Relaxed surfaces of BaTe3 (P-421m)

Miller indices refer to the conventional cell with roughly a = 8.1 Å, c = 4.5 Å. A slab's termination, or an adsorbate's site, needn't be the most stable one. Unless it was free, the lattice is the bulk crystal's, which may come from another functional.

A (110) slab (12 Ba and 36 Te atoms), relaxed in r2SCAN+rVV10:
48
Lattice="8.8306 0 0 0 11.2664 0 0 0 32.6996" pbc="T T F"
Te 2.183 2.843 8.292
Te 6.599 2.791 8.292
Ba 0.024 0.195 8.504
Ba 4.439 5.438 8.504
Te 4.911 2.664 10.552
Te 0.496 2.969 10.552
Te 2.13 6.244 10.741
Te 6.545 10.656 10.741
Te 6.739 6.251 10.787
Te 3.996 8.348 10.756
Te 8.411 8.552 10.756
Te 2.324 10.648 10.787
Te 2.172 2.789 12.825
Te 6.587 2.844 12.825
Ba 4.396 5.66 13.493
Ba 8.811 11.24 13.493
Ba 4.403 0.001 13.606
Ba 8.819 5.632 13.606
Te 2.176 8.447 14.122
Te 6.591 8.453 14.122
Te 2.169 0.591 16.35
Te 6.673 0.582 16.35
Te 3.919 2.789 16.35
Te 8.334 2.844 16.35
Te 6.585 5.042 16.35
Te 2.258 5.051 16.35
Te 0.471 8.443 16.35
Te 4.887 8.457 16.35
Te 2.176 8.447 18.578
Te 6.591 8.453 18.578
Ba 4.403 0.001 19.094
Ba 8.819 5.632 19.094
Ba 4.396 5.66 19.207
Ba 8.811 11.24 19.207
Te 2.172 2.789 19.874
Te 6.587 2.844 19.874
Te 6.739 6.251 21.912
Te 3.996 8.348 21.944
Te 8.411 8.552 21.944
Te 2.324 10.648 21.912
Te 2.13 6.244 21.958
Te 6.545 10.656 21.958
Te 4.911 2.664 22.148
Te 0.496 2.969 22.148
Ba 0.024 0.195 24.196
Ba 4.439 5.438 24.196
Te 2.183 2.843 24.408
Te 6.599 2.791 24.408

A (110) slab (16 Ba and 48 Te atoms), relaxed in r2SCAN+rVV10 with the first 24 atoms held:
64
Lattice="8.8306 0 0 0 11.2664 0 0 0 38.3328" pbc="T T F"
Te 2.225 0.562 16.35
Te 6.64 0.562 16.35
Te 3.897 2.817 16.35
Te 8.312 2.817 16.35
Te 2.225 5.072 16.35
Te 6.64 5.072 16.35
Te 0.519 8.45 16.35
Te 4.934 8.45 16.35
Te 2.19 8.45 18.605
Te 6.606 8.45 18.605
Ba 0 0 19.166
Ba 4.415 0 19.166
Ba 0 5.633 19.166
Ba 4.415 5.633 19.166
Te 2.19 2.817 19.728
Te 6.606 2.817 19.728
Te 0.519 2.817 21.983
Te 4.934 2.817 21.983
Te 2.225 6.195 21.983
Te 6.64 6.195 21.983
Te 3.897 8.45 21.983
Te 8.312 8.45 21.983
Te 2.225 10.705 21.983
Te 6.64 10.705 21.983
Te 2.205 2.839 8.288
Te 6.62 2.794 8.288
Ba 0.041 0.193 8.503
Ba 4.457 5.44 8.503
Te 4.937 2.663 10.552
Te 0.522 2.97 10.552
Te 2.147 6.237 10.743
Te 6.562 10.663 10.743
Te 6.755 6.248 10.789
Te 4.003 8.348 10.759
Te 8.418 8.551 10.759
Te 2.339 10.652 10.789
Te 2.191 2.787 12.83
Te 6.607 2.846 12.83
Ba 4.41 5.653 13.514
Ba 8.826 11.247 13.514
Ba 0.007 5.635 13.588
Ba 4.422 11.265 13.588
Te 6.616 8.447 14.117
Te 2.201 8.453 14.117
Te 2.201 2.82 24.216
Te 6.616 2.814 24.216
Ba 0.007 0.002 24.744
Ba 4.422 5.632 24.744
Ba 4.41 0.02 24.819
Ba 8.826 5.613 24.819
Te 2.191 8.421 25.502
Te 6.607 8.479 25.502
Te 6.755 0.614 27.544
Te 2.339 5.019 27.544
Te 2.147 0.603 27.59
Te 4.003 2.715 27.574
Te 8.418 2.918 27.574
Te 6.562 5.03 27.59
Te 4.937 8.297 27.781
Te 0.522 8.603 27.781
Ba 0.041 5.827 29.83
Ba 4.457 11.073 29.83
Te 6.62 8.427 30.045
Te 2.205 8.473 30.045
